Relaxed surfaces of RuGa (Pm-3m)

Miller indices refer to the conventional cell with roughly a = 3.0 Å. A slab's termination, or an adsorbate's site, needn't be the most stable one. Unless it was free, the lattice is the bulk crystal's, which may come from another functional.

A (210) slab (24 Ga and 24 Ru atoms), relaxed in r2SCAN:
48
Lattice="2.9985 0 0 0 13.4096 0 0 0 30.5115" pbc="T T F"
Ga 1.499 13.054 7.365
Ru 0 1.52 8.037
Ru 0 7.919 8.108
Ga 1.499 3.546 8.494
Ga 1.499 9.976 8.497
Ru 0 11.988 9.088
Ru 0 5.488 9.207
Ga 1.499 0.643 9.925
Ga 1.499 7.402 10.039
Ru 0 2.695 10.568
Ru 0 9.421 10.573
Ga 1.499 4.69 11.201
Ga 1.499 11.418 11.181
Ru 0 13.4 11.895
Ru 0 6.669 11.962
Ga 1.499 2.013 12.561
Ga 1.499 8.725 12.569
Ru 0 4.017 13.237
Ru 0 10.737 13.219
Ga 1.499 12.731 13.921
Ga 1.499 6.016 13.958
Ru 0 1.336 14.565
Ru 0 8.056 14.555
Ga 1.499 10.067 15.245
Ga 1.499 3.342 15.266
Ru 0 12.074 15.947
Ru 0 5.354 15.957
Ga 1.499 0.679 16.591
Ga 1.499 7.393 16.553
Ru 0 2.673 17.292
Ru 0 9.392 17.275
Ga 1.499 4.685 17.943
Ga 1.499 11.397 17.951
Ru 0 6.741 18.549
Ru 0 0.009 18.617
Ga 1.499 1.992 19.33
Ga 1.499 8.72 19.311
Ru 0 3.989 19.939
Ru 0 10.715 19.944
Ga 1.499 6.008 20.472
Ga 1.499 12.767 20.587
Ru 0 7.922 21.304
Ru 0 1.422 21.423
Ga 1.499 3.433 22.014
Ga 1.499 9.863 22.017
Ru 0 5.49 22.403
Ru 0 11.889 22.474
Ga 1.499 0.355 23.147

A (221) slab (30 Ga and 30 Ru atoms), relaxed in r2SCAN:
60
Lattice="6.7048 0 0 -2.6819 8.0457 0 0 0 29.4124" pbc="T T F"
Ru 0.233 0.042 7.64
Ga 0.665 2.625 7.729
Ga -0.547 6.304 7.712
Ru 2.54 0.884 8.28
Ru 1.421 4.898 8.357
Ga 3.46 3.317 8.581
Ga 1.89 7.399 8.563
Ru 3.958 5.905 9.014
Ru 5.37 1.688 9.055
Ga -0.737 4.231 9.63
Ga 0.714 0.242 9.955
Ru 0.003 6.662 10.244
Ru 1.331 2.725 10.251
Ga 3.335 1.122 10.714
Ga 2.048 5.152 10.758
Ru 4.035 3.565 11.135
Ru 2.635 7.603 11.198
Ga 4.664 6.025 11.65
Ga 6.022 2.009 11.66
Ru -0.018 4.463 12.177
Ru 1.34 0.444 12.293
Ga 2.025 2.922 12.718
Ga 0.668 6.913 12.729
Ru 4.039 1.341 13.188
Ru 2.706 5.374 13.214
Ga 4.688 3.789 13.675
Ga 3.335 7.823 13.712
Ru 0.005 2.25 14.196
Ru -1.35 6.241 14.198
Ga 2.011 0.67 14.706
Ga 0.67 4.693 14.706
Ru 2.691 3.146 15.214
Ru 1.336 7.137 15.216
Ga 4.711 1.564 15.7
Ga 3.358 5.597 15.738
Ru 6.688 0 16.224
Ru 5.34 4.013 16.199
Ga 0.673 2.473 16.684
Ga -0.684 6.465 16.695
Ru 2.683 0.897 17.12
Ru 1.359 4.924 17.235
Ga 3.382 3.362 17.763
Ga 2.024 7.378 17.753
Ru 5.411 1.784 18.215
Ru 4.011 5.822 18.277
Ga 0.688 0.219 18.698
Ga -0.707 4.235 18.654
Ru 1.338 2.725 19.168
Ru 0.01 6.662 19.161
Ga 3.309 1.099 19.458
Ga 2.078 5.156 19.782
Ru 4.088 3.482 20.398
Ru 2.676 7.699 20.357
Ga -0.549 1.988 20.849
Ga 4.586 6.07 20.831
Ru 1.483 0.457 21.132
Ru -0.08 4.489 21.056
Ga 1.888 3.083 21.701
Ga 0.676 6.762 21.683
Ru 3.79 1.299 21.773
